Relaxed structures: P6/mmm HfB2(0001) on Fm-3m K2Se(111)

3 cells of HfB2(0001) on 1 of K2Se(111), with [01-10] along [10-1]; the film is strained by −0.5% and −0.5% in the plane and +0.5% along its normal. The learned potential PET-MAD placed the film on the substrate, for up to three pairs of terminations. DFT then relaxed up to 6 Å on each side of the interface, with the rest of the substrate held and the rest of the film rigid, and the same atoms of each slab alone.

The interface (24 B, 12 Hf, 10 K and 5 Se atoms), relaxed in r2SCAN+rVV10:
51
Lattice="5.3996 0 0 -2.6998 4.6761 0 0 0 48" pbc="T T F"
K 2.698 1.564 6.721
Se 0 3.121 7.797
K 0.006 0.008 8.928
K 0 3.117 11.116
Se 0 0 12.219
K 2.7 1.559 13.321
K 0 0 15.525
Se 2.7 1.559 16.627
K 0 3.117 17.729
K 2.7 1.559 19.934
Se 0 3.117 21.036
K 0.003 0 22.099
K 0.011 3.12 24.367
Se 0.012 0.002 25.39
K 2.711 1.561 26.051
Hf 5.385 0.008 29.132
Hf -0.01 3.123 29.299
Hf 2.688 1.565 29.381
B 1.78 0.004 30.976
B 3.596 0.002 30.975
B 0.881 1.558 30.974
B 4.495 1.56 30.975
B 1.791 3.133 30.974
B 3.586 3.132 30.976
Hf 5.388 0.006 32.735
Hf 2.687 1.565 32.725
Hf -0.01 3.123 32.726
B 1.789 0.006 34.461
B 3.588 0.006 34.461
B 0.888 1.565 34.461
B 4.488 1.565 34.461
B 1.788 3.123 34.461
B 3.588 3.123 34.461
Hf 5.388 0.006 36.208
Hf 2.688 1.565 36.208
Hf -0.011 3.123 36.208
B 1.788 0.004 37.931
B 3.589 0.004 37.931
B 0.889 1.563 37.931
B 4.488 1.563 37.931
B 1.788 3.121 37.931
B 3.589 3.122 37.931
Hf 5.387 0.004 39.681
Hf 2.687 1.563 39.681
Hf -0.013 3.121 39.681
B 1.79 0.004 41.295
B 3.59 0.002 41.293
B 0.89 1.561 41.293
B 4.49 1.563 41.295
B 1.79 3.122 41.295
B 3.59 3.119 41.293

The strained slab of P6/mmm HfB2(0001) alone (24 B and 12 Hf atoms), relaxed in r2SCAN+rVV10:
36
Lattice="5.3996 0 0 -2.6998 4.6761 0 0 0 25.6" pbc="T T F"
Hf 5.393 0.005 6.798
Hf 2.694 1.564 6.798
Hf -0.006 3.122 6.798
B 1.794 0.005 8.482
B 3.593 0.004 8.482
B 0.894 1.563 8.482
B 4.494 1.564 8.482
B 1.794 3.123 8.482
B 3.593 3.122 8.482
Hf 5.393 0.005 10.228
Hf 2.694 1.563 10.228
Hf -0.006 3.122 10.228
B 1.794 0.005 11.964
B 3.594 0.005 11.964
B 0.894 1.563 11.964
B 4.493 1.563 11.964
B 1.794 3.122 11.964
B 3.594 3.122 11.964
Hf 5.393 0.005 13.71
Hf 2.694 1.563 13.71
Hf -0.006 3.122 13.71
B 1.794 0.003 15.434
B 3.594 0.003 15.434
B 0.894 1.562 15.434
B 4.493 1.561 15.434
B 1.794 3.12 15.434
B 3.594 3.12 15.434
Hf 5.392 0.003 17.184
Hf 2.692 1.561 17.184
Hf -0.007 3.12 17.184
B 1.795 0.003 18.798
B 3.595 0.001 18.796
B 0.895 1.559 18.796
B 4.495 1.562 18.798
B 1.795 3.12 18.798
B 3.595 3.118 18.796

The interface (24 B, 12 Hf, 10 K and 5 Se atoms), relaxed in r2SCAN+rVV10:
51
Lattice="5.3996 0 0 -2.6998 4.6761 0 0 0 48" pbc="T T F"
K 2.698 1.564 6.677
Se 0 3.121 7.753
K 0.006 0.008 8.884
K 0 3.117 11.072
Se 0 0 12.174
K 2.7 1.559 13.276
K 0 0 15.48
Se 2.7 1.559 16.583
K 0 3.117 17.685
K 2.7 1.559 19.889
Se 0 3.117 20.991
K 0.007 0.001 22.089
K 0.044 3.123 24.387
Se 0.05 0.006 25.346
K 2.769 1.566 26.643
B 1.928 0.019 29.294
B 3.724 0.027 29.295
B -0.784 1.569 29.294
B 1.038 1.577 29.298
B -1.676 3.128 29.291
B 1.929 3.121 29.296
Hf 0.127 0.015 30.916
Hf 0.126 3.132 30.918
Hf 2.826 1.573 30.951
B 1.927 0.015 32.698
B 3.727 0.013 32.698
B -0.772 1.574 32.698
B 1.026 1.573 32.698
B -1.673 3.132 32.698
B 1.927 3.134 32.698
Hf 0.127 0.015 34.439
Hf 2.827 1.573 34.439
Hf 0.127 3.132 34.439
B 1.927 0.015 36.185
B 3.727 0.015 36.185
B -0.773 1.573 36.185
B 1.027 1.573 36.185
B -1.673 3.132 36.185
B 1.927 3.132 36.185
Hf 0.125 0.014 37.926
Hf 2.825 1.573 37.926
Hf 0.125 3.132 37.926
B 1.924 0.013 39.632
B 3.724 0.013 39.633
B -0.775 1.572 39.632
B 1.024 1.572 39.633
B -1.675 3.131 39.633
B 1.925 3.13 39.632
Hf 0.127 0.015 41.345
Hf 2.826 1.574 41.345
Hf 0.127 3.132 41.345

The strained slab of P6/mmm HfB2(0001) alone (24 B and 12 Hf atoms), relaxed in r2SCAN+rVV10:
36
Lattice="5.3996 0 0 -2.6998 4.6761 0 0 0 25.6" pbc="T T F"
B 1.927 0.007 6.751
B 3.738 0.027 6.751
B -0.773 1.566 6.751
B 1.039 1.586 6.751
B -1.661 3.145 6.751
B 1.927 3.125 6.751
Hf 0.133 0.017 8.373
Hf 2.833 1.576 8.373
Hf 0.133 3.135 8.373
B 1.933 0.018 10.148
B 3.732 0.017 10.148
B -0.766 1.577 10.148
B 1.033 1.576 10.148
B -1.667 3.134 10.148
B 1.933 3.135 10.148
Hf 0.133 0.018 11.891
Hf 2.833 1.576 11.891
Hf 0.133 3.135 11.891
B 1.933 0.018 13.638
B 3.733 0.018 13.638
B -0.767 1.576 13.638
B 1.033 1.576 13.638
B -1.667 3.135 13.638
B 1.933 3.135 13.638
Hf 0.131 0.017 15.378
Hf 2.831 1.576 15.378
Hf 0.131 3.135 15.378
B 1.93 0.016 17.084
B 3.73 0.016 17.085
B -0.769 1.574 17.084
B 1.03 1.575 17.085
B -1.669 3.133 17.085
B 1.93 3.133 17.084
Hf 0.133 0.018 18.798
Hf 2.832 1.577 18.798
Hf 0.133 3.135 18.798
